Relaxed point defects in SnGeTe3 (P21/c)

Each is one defect in a periodic cell, named by the atoms that it adds and removes. Nearby atoms may have rearranged, and its site needn't be the most stable one. Unless it was free, the lattice is the bulk crystal's, which may come from another functional.

One Te vacancy (Ge12Sn12Te35, charge +2), loosely relaxed in r2SCAN+rVV10:
59
Lattice="0 11.0538 0 -9.9369 0 7.744 13.7763 0 7.5442" pbc="T T T"
Te -0.52 3.566 0.957
Sn 2.275 6.744 2.144
Te -0.472 8.998 2.619
Te -2.823 5.357 3.029
Te 4.929 5.461 2.958
Te 3.363 9.133 3.524
Ge -0.551 3.998 3.573
Te -4.57 8.977 3.613
Ge 5.566 7.839 3.83
Ge -2.327 7.744 4.004
Te 1.085 5.635 4.731
Te -1.364 1.944 4.99
Te 6.141 2.372 5.017
Sn -4.36 4.275 5.629
Sn 9.318 9.883 5.75
Sn 4.117 5.025 5.847
Sn 1.302 9.87 5.898
Sn -6.613 9.877 6.039
Te 6.376 7.431 6.372
Te -1.469 7.513 6.492
Te 11.824 0.082 6.719
Te -3.964 0.073 6.864
Te 3.859 0.11 6.941
Te 2.323 7.445 7.302
Te 10.178 7.491 7.326
Ge 7.207 2.266 7.447
Ge -0.569 2.279 7.497
Te -5.598 7.489 7.472
Ge -8.488 2.212 7.585
Ge 4.508 8.777 7.704
Ge 12.382 8.777 7.682
Te 1.759 3.319 7.802
Ge -3.381 8.766 7.821
Te 9.385 3.55 7.9
Te -6.305 3.515 8.051
Te 7.812 10.924 8.257
Te -0.127 10.919 8.412
Te -7.927 10.963 8.635
Te -2.517 3.521 8.802
Te 5.312 3.451 8.845
Sn 10.372 1.09 9.267
Sn -5.222 1.08 9.362
Sn 2.422 0.997 9.515
Sn 7.779 6.808 9.736
Sn 0.287 6.564 9.76
Te 5.434 8.813 10.208
Te -2.463 9.096 10.295
Te 2.873 5.278 10.615
Te 1.384 8.967 11.112
Ge 6.239 3.263 11.317
Ge -1.767 3.361 11.346
Ge 3.507 7.591 11.623
Te 8.401 1.919 11.706
Te 0.328 1.934 11.827
Te 6.859 5.607 12.322
Te -1.099 5.695 12.316
Te 4.349 2.027 12.652
Sn 1.419 4.333 13.24
Te 4.391 7.551 14.124

One Te vacancy (Ge12Sn12Te35, charge -2), relaxed in r2SCAN+rVV10:
59
Lattice="0 11.0538 0 -9.9369 0 7.744 13.7763 0 7.5442" pbc="T T T"
Te -0.504 3.497 1.128
Sn 2.434 6.569 2.044
Te -0.486 9.012 2.664
Te 5.016 5.385 2.937
Te -2.918 5.409 3.019
Te 3.323 9.003 3.527
Te -4.525 9.071 3.53
Ge 0.291 3.278 3.672
Ge 5.549 7.752 3.93
Ge -2.36 7.756 4.033
Te 2.47 1.959 4.181
Te 0.95 5.638 4.585
Te -1.584 2.097 5.03
Te 6.335 2.246 4.992
Sn -4.204 4.304 5.572
Sn 3.546 4.376 5.566
Sn 9.309 9.902 5.75
Sn -6.494 9.974 5.938
Sn 1.326 9.912 5.983
Te 6.441 7.558 6.423
Te -1.473 7.543 6.534
Te 11.838 0.096 6.717
Te 3.871 0.086 6.92
Te -3.973 0.164 6.983
Te 10.266 7.481 7.224
Te 2.345 7.457 7.33
Ge 7.259 2.274 7.426
Te -5.564 7.569 7.404
Ge -8.5 2.294 7.571
Ge 12.428 8.805 7.707
Ge -1.087 2.41 7.795
Ge 4.51 8.779 7.762
Te 9.444 3.579 7.897
Ge -3.367 8.85 7.852
Te 1.377 3.503 7.964
Te -6.263 3.477 8.068
Te 7.86 10.95 8.322
Te -0.153 10.968 8.425
Te -8.014 10.941 8.479
Te 5.341 3.473 8.778
Sn 10.439 1.137 9.285
Sn 2.287 1.171 9.544
Sn -5.544 0.981 9.653
Sn 8.244 6.629 9.673
Sn 0.276 6.722 9.747
Te 5.43 8.86 10.246
Te -2.502 9.058 10.35
Te 2.822 5.356 10.575
Ge -1.808 3.304 10.957
Te 1.406 9.095 11.131
Ge 6.272 3.329 11.248
Ge 3.506 7.667 11.622
Te 8.433 1.986 11.684
Te 0.352 1.973 11.891
Te -1.149 5.657 12.218
Te 6.914 5.636 12.275
Te 4.371 2.152 12.633
Sn 1.379 4.429 13.168
Te 4.439 7.586 14.112

One Te vacancy (Ge12Sn12Te35, charge -1, atomic moments summing to 0.6 μB), relaxed in r2SCAN+rVV10:
59
Lattice="0 11.0538 0 -9.9369 0 7.744 13.7763 0 7.5442" pbc="T T T"
Te -0.552 3.49 1.187
Sn 2.412 6.569 2.046
Te -0.509 8.978 2.635
Te 5.003 5.383 2.937
Te -2.962 5.386 3.037
Te 3.32 9.017 3.502
Te -4.549 9.066 3.544
Ge 0.262 3.309 3.732
Ge 5.54 7.758 3.914
Ge -2.382 7.741 4.011
Te 2.449 1.975 4.167
Te 0.955 5.669 4.621
Te 6.404 2.151 4.911
Te -1.609 2.157 5.167
Sn 3.551 4.392 5.506
Sn -4.276 4.343 5.597
Sn 9.248 9.879 5.825
Sn -6.505 9.978 5.944
Sn 1.358 9.958 5.939
Te 6.441 7.551 6.403
Te -1.473 7.578 6.505
Te 11.805 0.103 6.757
Te 3.919 0.116 6.863
Te -3.991 0.179 6.987
Te 2.345 7.515 7.327
Te 10.218 7.471 7.253
Ge 7.274 2.27 7.397
Te -5.575 7.567 7.405
Ge -8.542 2.3 7.602
Ge 4.531 8.806 7.741
Ge 12.402 8.783 7.678
Ge -3.377 8.855 7.833
Ge -0.964 2.395 7.885
Te 9.471 3.545 7.852
Te 1.461 3.465 7.985
Te -6.308 3.495 8.076
Te 7.833 10.958 8.357
Te -8.051 10.937 8.476
Te -0.129 10.953 8.464
Te 5.361 3.493 8.749
Sn 10.417 1.138 9.31
Sn 2.393 1.09 9.476
Sn -5.577 0.99 9.618
Sn 8.199 6.637 9.711
Sn 0.308 6.757 9.725
Te 5.424 8.901 10.232
Te -2.5 9.037 10.329
Te 2.851 5.368 10.536
Ge -1.679 3.212 10.98
Te 1.395 9.078 11.182
Ge 6.245 3.342 11.252
Ge 3.519 7.671 11.609
Te 8.405 2.004 11.702
Te 0.47 1.956 11.876
Te -1.135 5.581 12.158
Te 6.858 5.656 12.286
Te 4.341 2.172 12.654
Sn 1.463 4.443 13.112
Te 4.416 7.557 14.109

One Ge vacancy (Ge11Sn12Te36, charge -4), relaxed in r2SCAN+rVV10:
59
Lattice="0 11.0538 0 -9.9369 0 7.744 13.7763 0 7.5442" pbc="T T T"
Te -0.578 3.546 1.113
Sn 2.147 6.638 2.255
Te -0.541 8.98 2.739
Te 4.783 5.347 2.958
Te -3.085 5.411 2.983
Te 3.468 9.104 3.357
Te -4.614 9.032 3.644
Te 2.033 1.938 4.03
Ge 5.519 7.641 3.985
Te -5.182 2.05 4.124
Ge -2.445 7.696 4.069
Te 0.907 5.757 4.786
Te 6.45 2.031 4.952
Te -1.562 2.677 5.156
Sn 3.257 4.109 5.489
Sn -4.107 4.33 5.637
Sn 1.551 10.127 5.562
Sn 9.168 9.931 5.9
Sn -6.564 10.033 6.04
Te 6.42 7.674 6.486
Te -1.617 7.467 6.556
Te 11.89 0.049 6.674
Te 3.999 0.079 6.818
Te 2.361 7.377 6.924
Te -3.999 0.069 7.021
Te 10.15 7.535 7.311
Ge 7.362 2.188 7.425
Te -5.783 7.53 7.405
Ge -0.741 2.316 7.527
Ge -8.677 2.312 7.579
Te 9.548 3.546 7.762
Ge -3.55 8.728 7.845
Ge 12.361 8.782 7.762
Ge 4.401 8.759 7.923
Te -6.418 3.511 8.021
Te 1.516 3.523 8.028
Te -0.08 10.941 8.239
Te -8.117 10.957 8.505
Te 8.024 10.967 8.469
Te 5.455 3.427 8.743
Te -2.588 3.454 8.987
Sn 10.891 1.384 9.22
Sn 2.462 1 9.325
Sn 0.52 6.536 9.533
Sn -5.752 1.181 9.82
Sn 8.021 6.712 9.811
Te -2.509 8.758 10.287
Te 5.494 9.131 10.396
Te 3.092 5.473 10.561
Te 1.337 9.02 11.044
Ge 6.348 3.266 11.248
Ge -1.587 3.314 11.407
Ge 3.553 7.824 11.616
Te 0.599 1.979 11.748
Te 6.719 5.619 12.283
Te -0.944 5.678 12.259
Te 4.447 1.985 12.544
Sn 1.676 4.372 13.192
Te 4.295 7.491 14.159

One Ge vacancy (Ge11Sn12Te36, charge -3, atomic moments summing to 0.6 μB), relaxed in r2SCAN+rVV10:
59
Lattice="0 11.0538 0 -9.9369 0 7.744 13.7763 0 7.5442" pbc="T T T"
Te -0.574 3.523 1.153
Sn 2.158 6.532 2.234
Te -0.521 8.936 2.702
Te 4.815 5.325 2.973
Te -3.098 5.411 2.985
Te 3.413 9.038 3.369
Te -4.596 9.052 3.609
Ge 5.522 7.647 3.933
Te 2.101 1.971 4.061
Te -5.192 2.055 4.136
Ge -2.441 7.702 4.05
Te 0.968 5.692 4.864
Te 6.444 2.054 4.975
Te -1.433 2.879 5.146
Sn 3.38 4.103 5.549
Sn 1.495 10.157 5.548
Sn -4.12 4.358 5.647
Sn 9.176 9.932 5.889
Sn -6.548 10.036 6.009
Te 6.425 7.567 6.433
Te -1.592 7.481 6.535
Te 11.882 0.041 6.662
Te 3.96 0.113 6.761
Te -3.993 0.102 6.982
Te 2.282 7.512 7.124
Te 10.156 7.53 7.314
Te -5.764 7.555 7.413
Ge 7.347 2.184 7.45
Ge -0.702 2.365 7.549
Ge -8.687 2.295 7.584
Ge 12.372 8.767 7.733
Te 9.537 3.535 7.767
Ge -3.522 8.764 7.815
Ge 4.466 8.793 7.76
Te -6.454 3.522 8.035
Te 1.581 3.492 8.077
Te -0.106 10.962 8.201
Te -8.108 10.939 8.482
Te 7.977 10.943 8.451
Te 5.446 3.432 8.761
Te -2.57 3.479 8.99
Sn 10.91 1.387 9.217
Sn 2.437 0.937 9.356
Sn 0.421 6.527 9.641
Sn -5.757 1.168 9.796
Sn 8.017 6.724 9.791
Te -2.51 8.815 10.276
Te 5.405 9.055 10.271
Te 3.032 5.433 10.568
Te 1.295 8.992 11.099
Ge 6.352 3.292 11.26
Ge -1.604 3.318 11.416
Ge 3.513 7.773 11.605
Te 0.56 1.951 11.763
Te 6.726 5.649 12.274
Te -0.94 5.664 12.306
Te 4.435 2.017 12.547
Sn 1.696 4.316 13.215
Te 4.315 7.499 14.132

One Sn vacancy (Ge12Sn11Te36, charge -2), loosely relaxed in r2SCAN+rVV10:
59
Lattice="0 11.0538 0 -9.9369 0 7.744 13.7763 0 7.5442" pbc="T T T"
Te -0.575 3.458 1.188
Sn 2.39 6.483 2.205
Te -0.5 9.002 2.635
Te -2.996 5.361 3.024
Te 4.931 5.329 3.171
Te 3.353 9.033 3.45
Te -4.532 9.029 3.556
Ge 0.349 3.321 3.715
Ge 5.531 7.714 3.901
Ge -2.349 7.701 3.984
Te 2.424 1.914 4.192
Te -5.353 2.017 4.207
Te 0.781 5.695 4.629
Te 6.418 1.998 4.935
Te -1.591 2.155 5.089
Sn -4.362 4.431 5.644
Sn 9.209 9.916 5.832
Sn 1.404 10.099 5.756
Sn -6.511 9.909 5.94
Te 6.419 7.647 6.419
Te -1.459 7.478 6.458
Te 11.807 0.109 6.75
Te 3.954 0.156 6.819
Te -4.027 0.115 6.982
Te 10.201 7.522 7.284
Te 2.277 7.584 7.27
Ge 7.26 2.207 7.421
Te -5.613 7.503 7.432
Ge -0.602 2.338 7.55
Ge -8.576 2.271 7.591
Ge 12.402 8.809 7.694
Te 9.453 3.502 7.847
Te 1.649 3.561 7.825
Ge -3.384 8.773 7.778
Ge 4.46 8.828 7.751
Te -6.384 3.521 8.126
Te -8.061 10.908 8.424
Te 7.859 10.928 8.419
Te -0.061 10.986 8.381
Te 5.347 3.464 8.754
Te -2.552 3.526 8.871
Sn 10.449 1.13 9.324
Sn 2.484 1.187 9.351
Sn -5.641 1.031 9.667
Sn 0.324 6.634 9.68
Sn 8.212 6.643 9.684
Te -2.502 8.95 10.281
Te 5.353 8.986 10.251
Te 2.903 5.389 10.599
Ge 6.257 3.323 11.243
Te 1.282 9.028 11.171
Ge -1.664 3.305 11.356
Ge 3.47 7.734 11.621
Te 0.54 2.022 11.771
Te -1.09 5.667 12.309
Te 6.81 5.664 12.263
Te 4.357 2.12 12.624
Sn 1.512 4.441 13.182
Te 4.368 7.535 14.119

One Sn vacancy (Ge12Sn11Te36, charge -1, atomic moments summing to 0.6 μB), loosely relaxed in r2SCAN+rVV10:
59
Lattice="0 11.0538 0 -9.9369 0 7.744 13.7763 0 7.5442" pbc="T T T"
Te -0.549 3.474 1.224
Sn 2.419 6.389 2.224
Te -0.511 8.962 2.607
Te -3.073 5.359 3.02
Te 4.952 5.265 3.243
Te 3.359 8.982 3.438
Te -4.542 9.068 3.617
Ge 0.305 3.388 3.762
Ge 5.532 7.667 3.927
Ge -2.371 7.688 3.968
Te 2.454 2.037 4.277
Te 0.755 5.753 4.662
Te 6.51 1.951 4.899
Te -1.632 2.167 5.082
Sn -4.402 4.402 5.635
Sn 1.404 10.046 5.78
Sn 9.152 9.91 5.87
Sn -6.552 9.889 5.998
Te -1.47 7.506 6.44
Te 6.412 7.557 6.447
Te 4.032 0.075 6.739
Te 11.759 0.126 6.744
Te -4.075 0.149 7.096
Te 10.169 7.538 7.315
Te 2.239 7.592 7.327
Ge 7.287 2.22 7.409
Ge -0.571 2.335 7.491
Te 1.819 3.412 7.457
Te -5.622 7.485 7.47
Ge -8.567 2.284 7.614
Ge 4.474 8.772 7.742
Ge 12.375 8.826 7.67
Te 9.492 3.478 7.837
Ge -3.394 8.764 7.791
Te -6.357 3.489 8.153
Te 7.83 10.944 8.438
Te -0.009 11.011 8.379
Te -8.122 10.919 8.486
Te 5.379 3.506 8.726
Te -2.424 3.636 8.854
Sn 2.626 1.151 9.205
Sn 10.442 1.106 9.339
Sn -5.656 0.959 9.673
Sn 8.157 6.715 9.717
Sn 0.166 6.742 9.8
Te 5.332 9.02 10.24
Te -2.498 8.9 10.296
Te 2.852 5.405 10.551
Te 1.252 9.072 11.22
Ge -1.597 3.327 11.342
Ge 6.21 3.34 11.251
Te 0.659 2.111 11.62
Ge 3.441 7.745 11.56
Te 8.362 2.006 11.734
Te 6.779 5.671 12.275
Te -1.062 5.653 12.392
Te 4.312 2.14 12.653
Sn 1.613 4.432 13.147
Te 4.335 7.575 14.059

One interstitial Te atom (Ge12Sn12Te37, charge -2), loosely relaxed in r2SCAN+rVV10:
61
Lattice="0 11.0538 0 -9.9369 0 7.744 13.7763 0 7.5442" pbc="T T T"
Te -0.449 3.705 1.103
Sn 2.627 6.51 2.013
Te -0.021 8.202 2.291
Te -2.832 5.394 3.048
Te 5.255 5.377 3.071
Te -2.492 9.443 3.315
Te 3.409 8.996 3.459
Ge 0.438 3.523 3.6
Te 2.622 2.193 4.027
Ge 5.623 7.783 4.003
Te -5.318 1.8 4.214
Te 1.116 5.779 4.728
Te 6.467 2.014 4.822
Ge -3.32 7.393 4.795
Te -1.427 2.207 4.959
Sn -4.206 4.224 5.48
Sn 3.646 4.475 5.576
Sn 1.223 9.947 5.719
Sn 9.433 9.962 5.911
Sn -6.62 10.014 6.153
Te 6.428 7.622 6.512
Te 3.851 0.17 6.584
Te -1.323 7.454 6.735
Te -3.864 0.041 6.926
Te 11.999 0.112 6.894
Te 10.412 7.493 7.218
Ge 7.389 2.144 7.319
Te 2.175 7.671 7.322
Te -5.533 7.551 7.443
Ge -0.572 2.317 7.462
Ge -8.45 2.393 7.581
Ge 12.675 8.723 7.57
Ge 4.43 8.911 7.642
Te 9.5 3.569 7.807
Te 1.622 3.585 7.932
Ge -3.251 8.754 7.945
Te -6.186 3.594 7.995
Te -0.022 10.988 8.333
Te 7.986 10.921 8.468
Te -8.056 0.078 8.691
Te 5.439 3.308 8.707
Te -2.459 3.57 8.807
Sn 2.625 1.113 9.238
Sn -5.351 1.128 9.418
Sn 10.498 1.266 9.406
Sn 8.392 6.279 9.436
Sn 0.24 6.706 9.8
Te 5.283 9.177 10.116
Te -2.417 9.036 10.443
Te 2.981 5.433 10.522
Te 8.411 8.902 11.016
Ge 6.305 3.145 11.205
Te 1.326 9.109 11.177
Ge -1.557 3.3 11.296
Ge 3.526 7.791 11.458
Te 0.639 2.01 11.741
Te 6.93 5.509 12.057
Te -1.012 5.616 12.398
Te 4.414 2.01 12.617
Sn 1.658 4.421 13.12
Te 4.584 7.594 13.847

One interstitial Te atom (Ge12Sn12Te37, charge -1, atomic moments summing to 0.6 μB), loosely relaxed in r2SCAN+rVV10:
61
Lattice="0 11.0538 0 -9.9369 0 7.744 13.7763 0 7.5442" pbc="T T T"
Te -0.478 3.657 1.129
Sn 2.605 6.573 2.027
Te -0.145 8.19 2.266
Te -2.792 5.393 3.116
Te 5.19 5.416 3.06
Te -2.457 9.467 3.446
Te 3.406 9.052 3.481
Ge 0.448 3.462 3.612
Te 2.64 2.148 4.032
Ge 5.608 7.816 4.006
Te -5.359 1.808 4.2
Te 1.097 5.748 4.691
Te 6.446 2.051 4.832
Ge -3.358 7.341 4.905
Te -1.422 2.153 4.961
Sn -4.257 4.2 5.515
Sn 3.631 4.463 5.579
Sn 1.27 9.93 5.786
Sn 9.408 9.999 5.867
Sn -6.537 10.009 6.069
Te 6.455 7.626 6.503
Te 3.882 0.171 6.647
Te -1.317 7.435 6.784
Te -3.829 0.02 6.888
Te 11.976 0.138 6.886
Te 10.384 7.511 7.161
Ge 7.355 2.196 7.323
Te 2.266 7.626 7.332
Ge -0.575 2.284 7.465
Te -5.525 7.562 7.454
Ge 12.636 8.737 7.51
Ge -8.495 2.357 7.585
Ge 4.485 8.91 7.676
Te 9.529 3.548 7.766
Te 1.602 3.583 7.926
Te -6.275 3.615 7.986
Ge -3.238 8.748 7.98
Te -0.006 10.973 8.392
Te 7.966 10.958 8.425
Te -7.971 0.017 8.587
Te 5.427 3.385 8.72
Te -2.484 3.53 8.784
Sn 2.609 1.142 9.292
Sn -5.321 1.174 9.38
Sn 10.491 1.269 9.392
Sn 8.469 6.175 9.38
Sn 0.284 6.726 9.782
Te 5.308 9.196 10.168
Te 2.99 5.423 10.51
Te -2.432 9.089 10.472
Te 8.486 8.86 10.849
Ge 6.277 3.185 11.223
Te 1.385 9.12 11.182
Ge -1.584 3.31 11.274
Ge 3.557 7.761 11.482
Te 0.606 2.014 11.732
Te 6.952 5.546 12.043
Te -1.029 5.628 12.357
Te 4.366 2.058 12.636
Sn 1.65 4.43 13.095
Te 4.58 7.548 13.886

One interstitial Ge atom (Ge13Sn12Te36, charge +4), relaxed in r2SCAN+rVV10:
61
Lattice="0 11.0538 0 -9.9369 0 7.744 13.7763 0 7.5442" pbc="T T T"
Te -0.7 3.641 1.132
Ge 3.464 1.71 1.907
Sn 2.292 6.812 2.023
Te -0.548 8.95 2.656
Te 4.949 5.516 2.903
Te -3.059 5.388 2.999
Te 3.351 9.241 3.428
Ge 0.183 3.48 3.634
Te -4.542 9.098 3.642
Ge -2.401 7.692 4.035
Ge 5.45 7.838 3.986
Te 2.375 2.094 4.253
Te 0.946 5.764 4.648
Te -1.599 2.113 5.028
Te 6.26 2.201 4.955
Sn -4.341 4.329 5.5
Sn 3.594 4.638 5.51
Sn 9.213 9.939 5.82
Sn -6.602 9.938 5.941
Sn 1.322 9.85 5.902
Te 6.423 7.575 6.433
Te -1.433 7.373 6.5
Te 11.78 0.107 6.765
Te -3.942 0.037 6.949
Te 3.889 0.116 6.858
Te 2.387 7.477 7.311
Te 10.1 7.534 7.306
Te -5.669 7.505 7.376
Ge -0.621 2.158 7.481
Ge 7.165 2.198 7.495
Ge -8.798 2.367 7.47
Ge -3.383 8.632 7.715
Ge 12.317 8.8 7.722
Ge 4.541 8.831 7.784
Te 1.529 3.506 7.868
Te 9.298 3.579 7.871
Te -6.602 3.72 7.94
Te 7.807 10.898 8.361
Te -8.128 0.015 8.51
Te -0.034 10.885 8.471
Te 5.241 3.49 8.755
Te -2.641 3.198 8.945
Sn 10.352 1.176 9.288
Sn 2.527 1.154 9.399
Sn 0.439 6.6 9.671
Sn -3.972 0.634 9.787
Sn 8.078 6.737 9.769
Te -2.549 9.027 10.295
Te 5.39 8.988 10.285
Te 2.924 5.375 10.702
Te 1.301 9.049 11.132
Ge 6.146 3.277 11.239
Ge -1.662 3.356 11.434
Ge 3.479 7.762 11.631
Te 8.298 1.941 11.696
Te 0.485 2.027 11.834
Te 6.729 5.579 12.331
Te -1.132 5.756 12.265
Te 4.237 2.007 12.54
Sn 1.426 4.457 13.255
Te 4.326 7.602 14.145

One interstitial Ge atom (Ge13Sn12Te36, charge +2), loosely relaxed in r2SCAN+rVV10:
61
Lattice="0 11.0538 0 -9.9369 0 7.744 13.7763 0 7.5442" pbc="T T T"
Te -0.594 3.562 1.126
Sn 2.278 6.669 2.067
Te -0.482 8.943 2.644
Te 4.898 5.396 2.915
Te -3.002 5.378 2.989
Te 3.34 9.107 3.468
Ge 0.329 3.382 3.599
Te -4.536 9.078 3.659
Ge -2.377 7.703 3.991
Ge 5.457 7.717 3.968
Te -5.363 1.946 4.206
Te 2.47 2 4.195
Te 0.977 5.674 4.664
Te -1.491 2.085 4.991
Te 6.36 2.136 4.958
Sn -4.365 4.39 5.542
Sn 3.622 4.443 5.523
Sn 1.396 9.822 5.839
Sn 9.256 9.923 5.794
Sn -6.777 9.857 6.028
Te 6.453 7.568 6.415
Te -1.462 7.407 6.462
Te 3.889 0.116 6.849
Te 11.807 0.153 6.755
Te -3.86 0.074 6.998
Te 2.392 7.475 7.331
Te 10.25 7.534 7.267
Ge -0.567 2.313 7.445
Te -5.683 7.487 7.378
Ge 7.246 2.203 7.461
Ge -8.64 2.299 7.539
Ge -3.412 8.636 7.713
Ge 12.414 8.865 7.695
Ge 4.553 8.824 7.759
Te 1.622 3.542 7.949
Te 9.396 3.551 7.897
Te -6.466 3.629 7.965
Te 7.868 10.898 8.37
Te -0.105 10.995 8.458
Te -8.043 10.995 8.555
Te 5.308 3.404 8.786
Te -2.534 3.469 8.835
Sn 10.394 1.147 9.34
Ge -2.838 0.543 9.52
Sn 2.538 1.143 9.453
Sn -5.738 1.354 9.617
Sn 0.458 6.557 9.71
Sn 8.197 6.719 9.708
Te -2.494 8.663 10.214
Te 5.421 9.038 10.247
Te 3.001 5.399 10.722
Te 1.312 9.064 11.108
Ge 6.247 3.252 11.259
Ge -1.639 3.379 11.377
Ge 3.509 7.816 11.58
Te 0.516 2.036 11.819
Te 6.787 5.614 12.231
Te -1.038 5.724 12.318
Te 4.341 2.004 12.592
Sn 1.495 4.429 13.27
Te 4.437 7.703 14.077

One interstitial Ge atom (Ge13Sn12Te36, charge +3, atomic moments summing to 0.6 μB), loosely relaxed in r2SCAN+rVV10:
61
Lattice="0 11.0538 0 -9.9369 0 7.744 13.7763 0 7.5442" pbc="T T T"
Te -0.731 3.587 1.151
Sn 2.275 6.852 2.013
Te -0.544 8.977 2.65
Te 4.83 5.449 2.939
Te -3.083 5.395 3.009
Te 3.416 9.233 3.438
Ge 0.206 3.435 3.629
Te -4.566 9.1 3.631
Ge 5.474 7.759 3.95
Ge -2.415 7.712 4.003
Te 2.399 2.07 4.195
Te 0.899 5.747 4.611
Te -1.6 2.116 5.023
Te 6.218 2.339 5.011
Sn -4.383 4.37 5.531
Sn 3.507 4.608 5.557
Sn 9.201 9.939 5.803
Sn 1.326 9.884 5.886
Sn -6.597 9.987 5.959
Te 6.407 7.549 6.417
Te -1.48 7.392 6.465
Te 11.759 0.139 6.759
Te 3.881 0.119 6.866
Te -3.919 0.049 6.959
Te -5.684 7.508 7.334
Te 2.357 7.476 7.288
Te 10.131 7.549 7.307
Ge -0.645 2.221 7.486
Ge 7.179 2.226 7.504
Ge -8.824 2.323 7.491
Ge -3.406 8.632 7.723
Ge 12.328 8.839 7.714
Ge 4.519 8.815 7.767
Te 1.525 3.515 7.931
Te 9.319 3.581 7.905
Te -6.67 3.723 7.95
Te -0.112 10.915 8.444
Te 7.8 10.916 8.358
Te -8.054 0.02 8.536
Te 5.254 3.469 8.793
Te -2.63 3.359 8.904
Sn 10.352 1.175 9.311
Sn 2.468 1.096 9.411
Ge -6.285 1.687 9.609
Sn 0.425 6.575 9.695
Sn 8.078 6.74 9.747
Sn -3.73 0.683 9.815
Te -2.458 8.721 10.24
Te 5.385 8.986 10.266
Te 2.948 5.376 10.71
Te 1.295 9.043 11.125
Ge 6.149 3.257 11.271
Ge -1.691 3.424 11.433
Ge 3.476 7.771 11.625
Te 8.324 1.952 11.729
Te 0.41 2 11.813
Te 6.715 5.589 12.296
Te -1.041 5.768 12.321
Te 4.219 1.982 12.546
Sn 1.473 4.365 13.241
Te 4.337 7.649 14.134

One interstitial Sn atom (Ge12Sn13Te36, charge +4), relaxed in r2SCAN+rVV10:
61
Lattice="0 11.0538 0 -9.9369 0 7.744 13.7763 0 7.5442" pbc="T T T"
Te -0.533 3.638 1.149
Sn 2.087 6.75 2.122
Te -0.513 8.989 2.636
Te 4.628 5.203 2.942
Te -3.136 5.401 2.863
Te 3.419 9.059 3.453
Ge 0.292 3.369 3.64
Te -4.58 9.139 3.599
Ge -2.442 7.726 3.91
Ge 5.423 7.511 3.968
Te 2.361 1.931 4.243
Te 0.841 5.693 4.696
Te 6.418 2.14 5.004
Te -1.617 2.183 5.021
Sn -4.276 4.328 5.361
Sn 3.297 4.37 5.745
Sn 9.181 9.934 5.789
Sn 1.472 9.977 5.817
Sn -6.557 10.286 5.869
Te 6.477 7.49 6.395
Te -1.559 7.648 6.422
Te 11.821 0.12 6.672
Te 3.996 0.103 6.852
Te -4.034 0.317 7.036
Te 2.361 7.508 7.316
Te 10.144 7.591 7.339
Ge -0.522 2.235 7.426
Te -5.799 7.742 7.359
Ge 7.307 2.28 7.476
Ge -8.586 2.331 7.62
Ge 4.578 8.766 7.734
Ge 12.375 8.846 7.683
Ge -3.516 8.959 7.685
Te 9.561 3.504 7.824
Te -6.27 3.412 7.998
Te 1.605 3.513 8.12
Sn -3.568 5.763 8.214
Te -0.085 10.914 8.354
Te 7.871 10.955 8.36
Te -8.066 10.987 8.489
Te 5.421 3.554 8.776
Te -2.479 3.118 9.038
Sn 10.503 1.089 9.218
Sn 2.52 0.868 9.438
Sn -5.57 1.034 9.669
Sn 0.571 6.483 9.688
Sn 7.942 6.843 9.788
Te -2.507 8.148 10.026
Te 5.417 9.076 10.246
Te 3.155 5.453 10.701
Te 1.293 9.043 11.115
Ge 6.235 3.376 11.285
Ge -1.551 3.386 11.547
Te 8.393 1.963 11.635
Ge 3.521 7.868 11.627
Te 0.659 2.09 11.81
Te 6.849 5.681 12.377
Te -0.893 5.763 12.377
Te 4.377 2.101 12.652
Sn 1.757 4.455 13.207
Te 4.323 7.579 14.12

One interstitial Sn atom (Ge12Sn13Te36, charge +2), relaxed in r2SCAN+rVV10:
61
Lattice="0 11.0538 0 -9.9369 0 7.744 13.7763 0 7.5442" pbc="T T T"
Te -0.634 3.541 1.14
Sn 2.278 6.682 2.037
Te -0.491 8.959 2.637
Te 4.845 5.34 2.914
Te -3.02 5.376 2.987
Te 3.407 9.106 3.434
Ge 0.299 3.37 3.613
Te -4.545 9.069 3.625
Ge 5.473 7.643 3.953
Ge -2.383 7.704 3.972
Te -5.343 1.946 4.195
Te 2.436 1.998 4.222
Te 0.938 5.681 4.637
Te -1.524 2.107 5.026
Te 6.325 2.276 4.992
Sn -4.374 4.402 5.538
Sn 3.546 4.485 5.563
Sn 1.433 9.817 5.791
Sn 9.266 9.895 5.772
Sn -6.652 9.939 6.014
Te -1.462 7.397 6.435
Te 6.479 7.526 6.4
Te 11.811 0.139 6.72
Te 3.917 0.087 6.841
Te -3.883 0.043 7.004
Te -5.7 7.479 7.342
Te 2.419 7.45 7.289
Te 10.246 7.525 7.271
Ge 7.277 2.198 7.465
Ge -8.689 2.283 7.527
Ge -0.578 2.305 7.476
Ge -3.419 8.598 7.684
Ge 4.582 8.791 7.747
Ge 12.412 8.857 7.685
Te 9.426 3.545 7.878
Te -6.541 3.667 7.928
Te 1.635 3.503 7.973
Te 7.881 10.879 8.338
Te -0.073 10.949 8.392
Te -8.053 10.989 8.538
Te 5.337 3.398 8.772
Te -2.524 3.529 8.835
Sn 10.415 1.135 9.306
Sn 2.523 1.045 9.444
Sn -5.83 1.432 9.611
Sn 0.539 6.465 9.66
Sn 8.165 6.714 9.705
Sn -2.87 0.47 9.803
Te -2.439 8.422 10.16
Te 5.432 9.03 10.24
Te 3.074 5.38 10.717
Te 1.326 9.028 11.062
Ge 6.249 3.221 11.25
Ge -1.64 3.443 11.378
Ge 3.523 7.807 11.585
Te 0.472 2.011 11.784
Te 6.766 5.594 12.214
Te -0.934 5.744 12.333
Te 4.335 1.958 12.569
Sn 1.561 4.346 13.245
Te 4.423 7.685 14.083
